Relaxed structures from a DFT study of N on C's site at the C core of the basal 90° Shockley partial in SiC (P63mc)

They can include metastable forms and reference structures, such as a clean host or a free molecule. Learned potentials proposed many of the starting structures, and made any amorphous part.

The defect in the dipole's cell (C447NSi448, charge -1), relaxed in r2SCAN:
896
Lattice="19.5527 -20.1928 -1.5565 17.7566 20.1928 1.5522 0 0 12.3107" pbc="T T T"
C 8.897 -5.483 -0.064
C 17.578 -17.966 -0.015
Si 19.37 -17.342 -0.008
C 19.458 -15.449 -0.011
Si 15.944 -14.797 -0.011
Si 21.247 -14.826 -0.012
C 15.975 -12.904 -0.012
C 21.291 -12.921 -0.013
Si 14.211 -12.277 -0.012
Si 19.519 -12.29 -0.012
Si 24.858 -12.31 -0.02
C 14.206 -10.4 -0.012
C 19.523 -10.396 -0.011
C 24.867 -10.397 -0.015
Si 12.432 -9.791 -0.014
Si 17.746 -9.768 -0.011
Si 23.085 -9.756 -0.013
Si 28.432 -9.76 -0.017
C 12.411 -7.911 -0.019
C 17.72 -7.874 -0.01
C 23.075 -7.844 -0.01
C 28.441 -7.831 -0.011
Si 8.886 -7.351 -0.035
Si 14.176 -7.286 -0.012
Si 19.491 -7.242 -0.009
Si 24.857 -7.198 -0.01
Si 30.233 -7.205 -0.019
C 14.132 -5.407 -0.009
C 19.436 -5.351 -0.008
C 24.829 -5.285 -0.004
C 30.26 -5.289 -0.023
Si 10.642 -4.895 -0.023
Si 5.406 -4.812 -0.022
Si 15.881 -4.749 -0.006
Si 21.202 -4.706 -0.009
Si 32.08 -4.689 -0.014
Si 26.619 -4.618 0.029
N 10.641 -3.053 -0.021
C 5.496 -2.927 -0.018
C 15.775 -2.858 0.001
C 21.087 -2.811 -0.011
C 32.163 -2.785 -0.019
Si 3.789 -2.235 0.011
Si 14.001 -2.243 0.003
Si 19.268 -2.197 -0.005
Si 24.643 -2.115 0.011
Si 30.375 -2.107 -0.031
C 13.784 -0.364 0.028
C 19.053 -0.312 -0.002
C 36.011 -0.306 -0.007
C 26.565 -2.685 0.088
C 4.054 -0.347 0.071
Si 11.995 0.236 0.074
Si 5.928 0.251 0.124
Si 27.168 0.537 0.368
Si 9.394 0.215 1.209
C 8.099 -3.024 1.356
Si 25.077 0.534 1.404
C 8.961 2.095 1.413
C 20.231 -17.981 1.532
Si 22.036 -17.364 1.536
C 22.122 -15.466 1.529
C 16.809 -15.432 1.526
Si 23.923 -14.85 1.522
Si 18.588 -14.813 1.526
C 13.329 -12.881 1.528
C 18.63 -12.913 1.527
C 23.961 -12.938 1.521
Si 16.863 -12.284 1.526
Si 22.185 -12.296 1.525
C 11.55 -10.407 1.526
C 16.862 -10.398 1.527
C 22.193 -10.393 1.526
C 27.54 -10.408 1.521
Si 9.774 -9.807 1.523
Si 15.088 -9.778 1.527
Si 20.411 -9.763 1.528
Si 25.76 -9.754 1.524
C 9.764 -7.937 1.51
C 15.062 -7.893 1.526
C 20.39 -7.862 1.529
C 25.761 -7.831 1.528
Si 11.527 -7.321 1.521
Si 16.827 -7.258 1.529
Si 22.167 -7.226 1.529
Si 27.548 -7.187 1.533
C 6.26 -5.454 1.514
C 11.503 -5.436 1.519
C 16.772 -5.372 1.532
C 22.118 -5.331 1.531
C 27.556 -5.268 1.545
Si 8.027 -4.876 1.463
Si 13.251 -4.788 1.527
Si 18.529 -4.727 1.532
Si 23.893 -4.675 1.533
Si 29.383 -4.656 1.53
C 2.891 -2.873 1.54
C 13.153 -2.898 1.524
C 18.413 -2.834 1.534
C 23.776 -2.781 1.535
C 29.454 -2.759 1.531
Si 6.377 -2.352 1.523
Si 11.408 -2.298 1.549
Si 16.615 -2.214 1.541
Si 21.94 -2.174 1.533
Si 33.117 -2.173 1.525
C 1.344 -0.319 1.549
C 21.689 -0.292 1.53
C 33.361 -0.283 1.499
Si 19.891 0.328 1.541
Si 35.161 0.337 1.521
Si 29.926 0.396 1.522
C 19.719 2.221 1.542
Si 5.176 2.798 1.542
Si 10.743 2.761 1.517
Si 16.148 2.823 1.546
Si 21.464 2.864 1.54
Si 31.859 2.892 1.541
C 5.251 4.698 1.536
C 10.687 4.661 1.53
C 16.065 4.713 1.542
C 21.394 4.75 1.545
C 31.923 4.78 1.542
Si 7.056 5.308 1.51
Si 12.467 5.317 1.538
Si 17.835 5.355 1.543
Si 28.428 5.456 1.547
C 7.084 7.23 1.526
C 12.446 7.227 1.54
C 17.798 7.25 1.543
C 23.119 7.284 1.547
C 28.428 7.324 1.542
Si 10.656 7.855 1.537
Si 16.012 7.869 1.543
Si 21.341 7.886 1.544
Si 26.653 7.915 1.548
C 10.658 9.773 1.54
C 16.006 9.764 1.543
C 21.329 9.765 1.542
C 26.645 9.78 1.538
Si 14.228 10.402 1.542
Si 19.557 10.395 1.543
Si 24.869 10.384 1.54
C 14.251 12.308 1.545
C 19.572 12.286 1.543
C 24.87 12.258 1.534
Si 16.039 12.93 1.545
Si 21.346 12.898 1.541
C 16.096 14.822 1.547
C 21.391 14.78 1.542
Si 17.89 15.449 1.548
Si 27.66 -2.092 1.605
C 11.147 -0.437 1.583
C 16.389 -0.331 1.559
Si 3.149 0.306 1.569
Si 14.572 0.289 1.585
C 3.352 2.193 1.551
C 14.374 2.179 1.55
C 30.082 2.289 1.556
C 24.908 2.387 1.551
Si 26.661 2.99 1.601
C 26.665 4.848 1.573
Si 23.146 5.403 1.55
C 18.006 17.343 1.554
Si 16.256 17.995 1.55
C 28.154 -0.239 1.734
C 6.746 -0.522 1.761
C 8.275 -0.525 2.479
Si 8.806 -2.345 2.914
Si 8.88 -7.343 3.047
C 8.878 -5.479 3.021
C 10.572 -2.939 3.044
Si 24.683 -2.119 3.044
C 24.406 -0.236 3.001
C 30.819 -0.249 3.012
Si 22.551 0.36 3.05
Si 32.563 0.361 3.049
Si 7.934 2.726 2.973
C 7.956 4.644 3.026
C 17.574 -17.966 3.064
Si 19.366 -17.343 3.067
C 19.455 -15.448 3.067
Si 15.953 -14.785 3.066
Si 21.245 -14.824 3.067
C 15.981 -12.897 3.067
C 21.29 -12.92 3.064
Si 14.213 -12.279 3.068
Si 19.518 -12.29 3.066
Si 24.86 -12.312 3.058
C 14.207 -10.402 3.066
C 19.522 -10.396 3.067
C 24.868 -10.398 3.063
Si 12.433 -9.793 3.062
Si 17.745 -9.769 3.067
Si 23.086 -9.757 3.065
Si 28.432 -9.76 3.063
C 12.414 -7.917 3.055
C 17.719 -7.875 3.068
C 23.075 -7.845 3.067
C 28.441 -7.831 3.072
Si 14.175 -7.284 3.063
Si 19.49 -7.243 3.068
Si 24.858 -7.199 3.068
Si 30.233 -7.206 3.073
C 14.13 -5.405 3.063
C 19.434 -5.353 3.071
C 24.831 -5.289 3.068
C 30.262 -5.29 3.081
Si 5.408 -4.818 3.065
Si 10.614 -4.832 3.056
Si 15.876 -4.747 3.069
Si 21.2 -4.708 3.07
Si 32.087 -4.697 3.072
Si 26.621 -4.621 3.073
C 5.505 -2.942 3.069
C 15.765 -2.855 3.073
C 21.08 -2.816 3.07
C 32.182 -2.804 3.076
C 26.572 -2.688 3.077
Si 3.787 -2.246 3.078
Si 13.979 -2.243 3.085
Si 19.265 -2.198 3.074
Si 30.412 -2.112 3.067
C 3.972 -0.353 3.11
C 13.694 -0.367 3.138
C 19.042 -0.315 3.073
C 36 -0.304 3.073
Si 5.759 0.246 3.147
Si 0.503 0.324 3.093
Si 17.244 0.313 3.087
C 6.065 2.132 3.067
C 11.652 2.112 3.082
C 17.063 2.205 3.082
C 22.349 2.248 3.081
C 32.71 2.255 3.074
C 27.524 2.377 3.147
Si 13.445 2.782 3.089
Si 18.82 2.844 3.079
Si 24.068 2.929 3.101
Si 34.488 2.871 3.076
Si 29.277 2.997 3.091
C 13.373 4.68 3.08
C 18.739 4.731 3.081
C 24.029 4.802 3.1
C 29.301 4.852 3.082
Si 9.757 5.279 3.065
Si 15.154 5.335 3.082
Si 20.498 5.373 3.082
Si 25.783 5.444 3.106
Si 31.074 5.435 3.081
C 9.763 7.208 3.074
C 15.123 7.238 3.081
C 20.463 7.263 3.082
C 25.771 7.313 3.09
Si 7.981 7.863 3.069
Si 13.333 7.861 3.081
Si 18.682 7.877 3.081
Si 23.995 7.903 3.085
Si 29.314 7.918 3.082
C 13.331 9.767 3.082
C 18.672 9.765 3.081
C 23.984 9.772 3.079
Si 11.552 10.42 3.08
Si 16.897 10.399 3.082
Si 22.211 10.39 3.08
C 11.568 12.343 3.083
C 16.919 12.296 3.083
C 22.219 12.271 3.079
Si 18.698 12.918 3.083
Si 23.99 12.868 3.074
Si 13.365 12.951 3.082
C 18.754 14.806 3.085
C 13.412 14.85 3.083
Si 20.537 15.428 3.084
Si 15.221 15.467 3.085
C 15.329 17.363 3.087
Si 18.911 17.981 3.093
Si 11.819 0.217 3.189
Si 27.875 0.563 3.441
Si 8.331 0.223 4.303
C 8.059 -3.007 4.496
Si 29.968 0.539 4.47
C 8.789 2.084 4.504
C 20.23 -17.979 4.606
Si 22.037 -17.357 4.611
C 22.122 -15.463 4.604
C 16.807 -15.435 4.605
Si 23.92 -14.852 4.597
Si 18.589 -14.811 4.607
C 13.326 -12.889 4.607
C 18.629 -12.913 4.605
C 23.961 -12.938 4.597
Si 16.863 -12.283 4.606
Si 22.184 -12.297 4.602
C 11.552 -10.407 4.602
C 16.861 -10.397 4.606
C 22.193 -10.394 4.604
C 27.539 -10.409 4.599
Si 9.775 -9.81 4.599
Si 15.087 -9.776 4.605
Si 20.411 -9.762 4.605
Si 25.761 -9.753 4.602
C 9.765 -7.945 4.584
C 15.06 -7.89 4.604
C 20.392 -7.86 4.607
C 25.76 -7.829 4.607
Si 11.527 -7.324 4.59
Si 16.824 -7.258 4.606
Si 22.17 -7.223 4.607
Si 27.543 -7.179 4.611
C 6.258 -5.463 4.597
C 11.506 -5.457 4.581
C 16.77 -5.371 4.609
C 22.124 -5.325 4.608
C 27.534 -5.244 4.623
Si 8.018 -4.867 4.558
Si 13.25 -4.798 4.604
Si 18.527 -4.726 4.609
Si 23.903 -4.669 4.606
Si 29.339 -4.605 4.607
C 2.895 -2.868 4.619
C 13.182 -2.919 4.612
C 18.409 -2.835 4.612
C 23.809 -2.766 4.598
C 29.338 -2.632 4.603
Si 11.421 -2.359 4.629
Si 6.375 -2.294 4.609
Si 16.61 -2.215 4.616
Si 21.95 -2.172 4.603
Si 33.128 -2.174 4.607
C 1.359 -0.319 4.64
C 16.4 -0.332 4.623
C 21.689 -0.293 4.58
C 33.36 -0.284 4.604
Si 14.593 0.288 4.64
Si 19.888 0.327 4.602
Si 35.159 0.338 4.616
Si 25.116 0.388 4.6
C 3.365 2.188 4.634
C 14.388 2.18 4.623
C 19.714 2.22 4.617
C 24.954 2.287 4.632
C 30.14 2.39 4.619
Si 10.673 2.687 4.597
Si 5.196 2.784 4.631
Si 16.154 2.825 4.621
Si 21.458 2.865 4.617
Si 31.893 2.935 4.617
C 10.655 4.619 4.61
C 5.258 4.688 4.615
C 16.069 4.714 4.619
C 21.391 4.751 4.621
C 26.663 4.835 4.648
C 31.942 4.809 4.618
Si 7.063 5.296 4.587
Si 12.45 5.296 4.617
Si 17.837 5.356 4.62
Si 23.139 5.415 4.627
Si 28.428 5.446 4.63
C 7.086 7.223 4.604
C 12.438 7.215 4.617
C 17.799 7.251 4.62
C 23.115 7.291 4.623
C 28.428 7.317 4.623
Si 10.654 7.855 4.614
Si 16.013 7.87 4.62
Si 21.339 7.889 4.621
Si 26.654 7.913 4.626
C 10.658 9.773 4.617
C 16.007 9.765 4.62
C 21.327 9.767 4.619
C 26.645 9.777 4.615
Si 14.228 10.405 4.62
Si 19.556 10.396 4.62
Si 24.869 10.383 4.617
C 14.251 12.311 4.621
C 19.571 12.285 4.621
C 24.867 12.255 4.611
Si 16.039 12.931 4.622
Si 21.345 12.897 4.619
C 16.096 14.823 4.624
C 21.39 14.778 4.62
Si 17.89 15.451 4.625
C 18.005 17.348 4.631
Si 16.252 17.996 4.628
Si 27.381 -2.064 4.671
C 6.59 -0.403 4.689
Si 3.175 0.301 4.665
Si 26.667 2.972 4.674
C 11.021 -0.536 4.836
C 26.89 -0.232 4.796
C 9.48 -0.553 5.514
Si 8.974 -2.38 5.971
C 17.578 -17.966 6.14
Si 19.37 -17.342 6.147
C 19.458 -15.449 6.144
Si 15.944 -14.797 6.144
Si 21.247 -14.826 6.143
C 15.975 -12.905 6.144
C 21.291 -12.921 6.142
Si 14.211 -12.277 6.144
Si 19.519 -12.29 6.143
Si 24.858 -12.311 6.136
C 14.206 -10.401 6.143
C 19.522 -10.396 6.144
C 24.867 -10.397 6.14
Si 12.432 -9.792 6.141
Si 17.745 -9.767 6.144
Si 23.085 -9.756 6.143
Si 28.432 -9.76 6.138
C 12.411 -7.915 6.136
C 17.718 -7.873 6.145
C 23.075 -7.844 6.145
C 28.441 -7.831 6.145
Si 8.882 -7.355 6.12
Si 14.172 -7.284 6.143
Si 19.49 -7.242 6.146
Si 24.857 -7.198 6.145
Si 30.233 -7.205 6.137
C 8.889 -5.505 6.092
C 14.129 -5.406 6.147
C 19.434 -5.351 6.148
C 30.26 -5.289 6.132
Si 10.643 -4.887 6.136
Si 5.406 -4.812 6.133
Si 15.876 -4.748 6.149
Si 21.201 -4.706 6.146
Si 32.08 -4.689 6.141
C 10.653 -3.056 6.148
C 5.492 -2.927 6.136
C 21.084 -2.811 6.144
C 32.163 -2.785 6.137
Si 19.264 -2.197 6.15
Si 30.375 -2.107 6.124
C 24.231 -0.26 6.103
C 36.012 -0.306 6.148
C 30.641 -0.217 6.077
Si 22.486 0.351 6.129
Si 32.498 0.372 6.123
C 11.679 2.121 6.142
Si 7.943 2.724 6.094
C 7.958 4.645 6.126
Si 9.758 5.284 6.144
Si 7.981 7.863 6.146
C 24.829 -5.285 6.151
Si 26.619 -4.618 6.184
C 15.773 -2.858 6.157
C 26.565 -2.685 6.244
Si 13.992 -2.251 6.16
Si 3.788 -2.235 6.165
Si 24.643 -2.115 6.167
C 13.78 -0.366 6.183
C 4.052 -0.347 6.227
C 19.051 -0.313 6.153
Si 11.988 0.233 6.226
Si 0.497 0.325 6.166
Si 17.238 0.31 6.166
C 6.096 2.141 6.184
C 17.059 2.203 6.163
C 22.341 2.247 6.152
C 32.698 2.256 6.153
C 27.513 2.355 6.225
Si 13.457 2.796 6.153
Si 18.819 2.84 6.159
Si 24.062 2.933 6.154
Si 29.269 2.947 6.174
Si 34.481 2.865 6.156
C 13.38 4.689 6.156
C 18.738 4.729 6.159
C 24.027 4.804 6.158
C 29.294 4.821 6.168
Si 15.157 5.338 6.157
Si 20.498 5.371 6.16
Si 25.783 5.442 6.18
Si 31.066 5.422 6.159
C 9.764 7.211 6.151
C 15.125 7.24 6.158
C 20.463 7.262 6.16
C 25.77 7.311 6.167
Si 13.334 7.86 6.155
Si 18.682 7.877 6.16
Si 23.994 7.902 6.163
Si 29.315 7.919 6.159
C 13.333 9.765 6.157
C 18.672 9.764 6.159
C 23.984 9.77 6.157
Si 11.554 10.415 6.157
Si 16.897 10.399 6.159
Si 22.21 10.389 6.158
C 11.573 12.332 6.161
C 16.918 12.297 6.161
C 22.217 12.269 6.157
Si 13.368 12.949 6.162
Si 18.698 12.918 6.16
Si 23.989 12.864 6.153
C 13.417 14.847 6.165
C 18.754 14.807 6.162
Si 20.538 15.43 6.162
Si 15.224 15.466 6.164
C 15.335 17.362 6.167
Si 18.914 17.981 6.173
Si 5.927 0.25 6.279
Si 27.168 0.537 6.523
Si 9.4 0.213 7.358
C 8.073 -3.029 7.518
Si 8.026 -4.877 7.609
Si 25.077 0.534 7.559
C 8.96 2.095 7.57
C 20.231 -17.981 7.687
Si 22.036 -17.364 7.691
C 22.122 -15.466 7.684
C 16.809 -15.432 7.682
Si 23.923 -14.85 7.677
Si 18.588 -14.812 7.682
C 13.329 -12.882 7.683
C 18.629 -12.913 7.682
C 23.96 -12.938 7.676
Si 16.863 -12.284 7.682
Si 22.185 -12.296 7.68
C 11.551 -10.408 7.682
C 16.861 -10.398 7.682
C 22.193 -10.393 7.682
C 27.54 -10.408 7.677
Si 9.774 -9.809 7.678
Si 15.087 -9.778 7.682
Si 20.411 -9.763 7.683
Si 25.76 -9.754 7.679
C 9.764 -7.942 7.666
C 15.061 -7.893 7.682
C 20.39 -7.862 7.684
C 25.761 -7.831 7.684
Si 11.529 -7.326 7.68
Si 16.825 -7.258 7.685
Si 22.167 -7.226 7.684
Si 27.548 -7.187 7.688
C 6.256 -5.458 7.67
C 11.509 -5.463 7.685
C 16.77 -5.372 7.688
C 22.118 -5.33 7.686
C 27.556 -5.268 7.7
Si 13.244 -4.786 7.684
Si 18.527 -4.727 7.687
Si 23.893 -4.675 7.688
Si 29.383 -4.656 7.685
C 2.892 -2.873 7.697
C 13.168 -2.898 7.7
C 18.41 -2.834 7.691
C 23.776 -2.781 7.69
C 29.454 -2.759 7.686
Si 6.371 -2.354 7.681
Si 11.401 -2.306 7.682
Si 16.61 -2.216 7.698
Si 21.939 -2.174 7.688
Si 33.118 -2.173 7.68
C 11.151 -0.425 7.749
C 1.344 -0.319 7.705
C 16.387 -0.332 7.715
C 21.689 -0.292 7.685
C 33.361 -0.283 7.654
Si 3.149 0.306 7.725
Si 14.569 0.286 7.738
Si 19.89 0.328 7.695
Si 35.161 0.337 7.677
Si 29.926 0.396 7.677
C 3.353 2.193 7.707
C 14.373 2.177 7.706
C 19.718 2.221 7.697
C 30.082 2.289 7.711
C 24.908 2.387 7.706
Si 5.177 2.798 7.698
Si 10.743 2.759 7.673
Si 16.147 2.822 7.701
Si 21.464 2.864 7.695
Si 31.859 2.892 7.696
C 5.251 4.698 7.692
C 10.688 4.66 7.686
C 16.065 4.712 7.698
C 21.394 4.75 7.7
C 26.665 4.848 7.728
C 31.923 4.78 7.698
Si 7.056 5.307 7.666
Si 12.467 5.317 7.694
Si 17.835 5.354 7.698
Si 23.146 5.403 7.706
Si 28.428 5.456 7.702
C 7.084 7.229 7.682
C 12.446 7.227 7.696
C 17.798 7.25 7.698
C 23.119 7.283 7.702
C 28.428 7.324 7.698
Si 10.656 7.855 7.692
Si 16.012 7.869 7.698
Si 21.341 7.886 7.699
Si 26.653 7.914 7.703
C 10.658 9.773 7.696
C 16.006 9.764 7.698
C 21.329 9.765 7.697
C 26.645 9.777 7.694
Si 14.228 10.402 7.698
Si 19.557 10.395 7.698
Si 24.868 10.381 7.695
C 24.866 12.25 7.69
C 14.251 12.308 7.7
C 19.572 12.286 7.699
Si 16.039 12.929 7.7
Si 21.345 12.898 7.696
C 16.096 14.822 7.703
C 21.39 14.779 7.697
Si 17.891 15.449 7.703
C 18.007 17.343 7.709
Si 16.257 17.995 7.706
Si 27.66 -2.092 7.76
Si 26.661 2.991 7.756
C 6.744 -0.522 7.917
C 28.154 -0.239 7.889
C 8.276 -0.526 8.63
Si 8.806 -2.348 9.054
Si 7.937 2.721 9.128
C 17.574 -17.966 9.22
Si 19.366 -17.343 9.222
C 19.455 -15.448 9.222
Si 15.953 -14.785 9.221
Si 21.244 -14.824 9.222
C 15.981 -12.897 9.222
C 21.289 -12.92 9.219
Si 14.213 -12.279 9.223
Si 19.518 -12.29 9.221
Si 24.859 -12.312 9.213
C 14.207 -10.402 9.222
C 19.522 -10.396 9.222
C 24.868 -10.398 9.218
Si 12.434 -9.794 9.221
Si 17.745 -9.769 9.222
Si 23.086 -9.757 9.221
Si 28.432 -9.759 9.218
C 12.415 -7.919 9.218
C 17.719 -7.875 9.223
C 23.075 -7.845 9.222
C 28.441 -7.831 9.227
Si 8.88 -7.343 9.198
Si 14.175 -7.285 9.22
Si 19.49 -7.243 9.223
Si 24.858 -7.199 9.223
Si 30.233 -7.205 9.228
C 8.878 -5.48 9.173
C 14.131 -5.406 9.221
C 19.434 -5.353 9.226
C 24.831 -5.289 9.223
C 30.262 -5.29 9.237
Si 5.407 -4.819 9.218
Si 10.614 -4.833 9.197
Si 15.877 -4.747 9.227
Si 21.2 -4.708 9.225
Si 32.087 -4.697 9.227
Si 26.621 -4.62 9.229
C 5.503 -2.943 9.231
C 10.572 -2.939 9.226
C 15.766 -2.855 9.239
C 21.08 -2.816 9.226
C 32.182 -2.804 9.231
C 26.572 -2.688 9.232
Si 3.786 -2.246 9.237
Si 13.979 -2.245 9.242
Si 19.265 -2.198 9.23
Si 24.683 -2.119 9.199
Si 30.412 -2.112 9.223
C 19.042 -0.315 9.228
C 36 -0.304 9.229
C 24.406 -0.236 9.156
C 30.819 -0.249 9.167
Si 0.503 0.324 9.248
Si 17.244 0.313 9.241
Si 22.551 0.36 9.205
Si 32.563 0.361 9.204
C 6.066 2.131 9.225
C 11.654 2.114 9.245
C 17.063 2.205 9.237
C 22.349 2.247 9.236
C 32.71 2.255 9.23
Si 13.446 2.784 9.246
Si 18.82 2.844 9.234
Si 34.488 2.87 9.231
Si 29.276 2.997 9.246
C 7.957 4.641 9.184
C 13.374 4.681 9.236
C 18.739 4.731 9.236
C 29.301 4.851 9.237
Si 9.757 5.278 9.221
Si 15.154 5.335 9.237
Si 20.498 5.373 9.238
Si 31.074 5.435 9.236
C 9.763 7.208 9.23
C 15.123 7.238 9.237
C 20.463 7.262 9.238
C 25.771 7.312 9.246
Si 7.981 7.863 9.224
Si 13.333 7.861 9.236
Si 18.682 7.877 9.237
Si 23.994 7.902 9.241
Si 29.315 7.918 9.238
C 13.332 9.767 9.237
C 18.672 9.765 9.237
C 23.984 9.77 9.235
Si 11.552 10.42 9.235
Si 16.897 10.399 9.237
Si 22.21 10.389 9.236
C 11.568 12.343 9.238
C 16.919 12.296 9.238
C 22.217 12.269 9.235
Si 18.698 12.918 9.238
Si 23.988 12.866 9.227
Si 13.365 12.951 9.237
C 18.754 14.806 9.241
C 13.412 14.85 9.238
Si 20.537 15.427 9.239
Si 15.221 15.467 9.241
C 15.329 17.363 9.242
Si 18.911 17.981 9.249
C 3.973 -0.353 9.267
C 13.697 -0.369 9.299
Si 5.76 0.245 9.302
Si 11.827 0.22 9.336
C 27.524 2.377 9.302
Si 24.067 2.929 9.256
C 24.029 4.802 9.255
Si 25.783 5.443 9.262
Si 27.875 0.563 9.597
Si 8.334 0.213 10.454
Si 29.968 0.539 10.625
C 9.765 -7.939 10.739
Si 11.527 -7.321 10.748
C 11.503 -5.434 10.745
Si 8.016 -4.87 10.704
C 8.074 -3.01 10.656
C 21.69 -0.293 10.735
C 8.794 2.073 10.663
Si 7.063 5.295 10.742
C 20.229 -17.979 10.761
Si 22.037 -17.357 10.766
C 22.122 -15.463 10.759
C 16.807 -15.435 10.761
Si 23.92 -14.852 10.752
Si 18.589 -14.811 10.762
C 13.326 -12.889 10.762
C 18.629 -12.913 10.761
C 23.961 -12.938 10.752
Si 16.863 -12.284 10.762
Si 22.184 -12.297 10.757
C 11.551 -10.407 10.759
C 16.862 -10.397 10.762
C 22.193 -10.394 10.759
C 27.539 -10.408 10.754
Si 9.775 -9.809 10.754
Si 15.088 -9.777 10.76
Si 20.412 -9.763 10.761
Si 25.761 -9.753 10.757
C 15.062 -7.891 10.76
C 20.392 -7.86 10.762
C 25.76 -7.829 10.762
Si 16.826 -7.258 10.762
Si 22.17 -7.223 10.762
Si 27.543 -7.179 10.766
C 6.258 -5.463 10.752
C 16.772 -5.372 10.765
C 22.124 -5.325 10.763
C 27.534 -5.244 10.778
Si 13.258 -4.802 10.76
Si 18.529 -4.726 10.765
Si 23.904 -4.669 10.761
Si 29.339 -4.605 10.762
C 2.894 -2.868 10.777
C 13.168 -2.923 10.785
C 18.412 -2.835 10.769
C 23.81 -2.766 10.754
C 29.338 -2.632 10.758
Si 11.426 -2.356 10.762
Si 6.376 -2.295 10.766
Si 16.616 -2.214 10.773
Si 21.951 -2.172 10.758
Si 33.127 -2.174 10.762
Si 27.381 -2.064 10.826
C 6.594 -0.406 10.846
C 1.359 -0.319 10.796
C 16.403 -0.331 10.78
C 33.36 -0.283 10.76
Si 3.175 0.301 10.821
Si 14.598 0.291 10.795
Si 19.889 0.327 10.758
Si 35.159 0.339 10.772
Si 25.116 0.388 10.755
C 3.365 2.188 10.79
C 14.39 2.181 10.779
C 19.714 2.221 10.772
C 24.954 2.287 10.787
C 30.14 2.39 10.774
Si 10.675 2.688 10.754
Si 5.196 2.784 10.786
Si 16.156 2.826 10.777
Si 21.458 2.865 10.772
Si 31.893 2.935 10.772
Si 26.667 2.972 10.829
C 10.655 4.619 10.766
C 5.258 4.688 10.771
C 16.07 4.715 10.775
C 21.391 4.752 10.776
C 26.663 4.835 10.804
C 31.942 4.809 10.773
Si 12.45 5.297 10.772
Si 17.838 5.357 10.775
Si 23.139 5.415 10.782
Si 28.428 5.446 10.786
C 7.086 7.223 10.759
C 12.438 7.216 10.773
C 17.8 7.252 10.776
C 23.115 7.291 10.78
C 28.428 7.317 10.778
Si 10.654 7.855 10.769
Si 16.013 7.87 10.775
Si 21.339 7.889 10.777
Si 26.654 7.913 10.782
C 10.658 9.773 10.773
C 16.007 9.765 10.775
C 21.327 9.767 10.775
C 26.645 9.776 10.772
Si 14.228 10.405 10.775
Si 19.556 10.396 10.776
Si 24.869 10.383 10.772
C 14.251 12.311 10.776
C 19.571 12.285 10.777
C 24.867 12.255 10.766
Si 16.039 12.931 10.777
Si 21.345 12.897 10.774
C 16.096 14.823 10.779
C 21.389 14.777 10.776
Si 17.89 15.451 10.78
C 18.005 17.347 10.787
Si 16.253 17.996 10.783
C 11.025 -0.559 11.012
C 26.89 -0.232 10.951
C 9.488 -0.577 11.674
Si 8.958 -2.375 12.125
C 30.641 -0.217 12.232
Si 7.942 2.722 12.248
C 24.231 -0.26 12.259
Si 0.497 0.325 12.321
Si 17.24 0.312 12.322
Si 22.486 0.351 12.285
Si 32.498 0.372 12.279
C 6.096 2.14 12.339
C 11.679 2.118 12.298
C 17.061 2.204 12.318
C 22.341 2.247 12.307
C 32.698 2.256 12.309
Si 13.46 2.798 12.309
Si 18.82 2.841 12.314
Si 24.062 2.933 12.309
Si 29.269 2.946 12.329
Si 34.481 2.865 12.311
C 7.958 4.644 12.281
C 13.38 4.689 12.311
C 18.738 4.729 12.315
C 24.027 4.804 12.314
C 29.294 4.821 12.323
Si 9.758 5.285 12.299
Si 15.158 5.339 12.312
Si 20.499 5.372 12.316
Si 25.783 5.442 12.336
Si 31.066 5.422 12.314
C 9.763 7.211 12.307
C 15.125 7.24 12.313
C 20.463 7.262 12.316
C 25.77 7.311 12.323
Si 7.981 7.864 12.301
Si 13.334 7.86 12.311
Si 18.682 7.877 12.315
Si 23.994 7.903 12.318
Si 29.314 7.919 12.315
C 13.333 9.765 12.312
C 18.672 9.765 12.315
C 23.985 9.772 12.313
Si 11.554 10.415 12.312
Si 16.897 10.399 12.315
Si 22.21 10.389 12.313
C 11.573 12.332 12.316
C 16.918 12.297 12.316
C 22.218 12.269 12.313
Si 13.368 12.949 12.317
Si 18.698 12.918 12.316
Si 23.99 12.864 12.306
C 13.417 14.847 12.32
C 18.754 14.807 12.318
Si 20.538 15.43 12.318
Si 15.224 15.466 12.319
C 15.335 17.362 12.323
Si 18.913 17.981 12.329
C 27.513 2.355 12.381
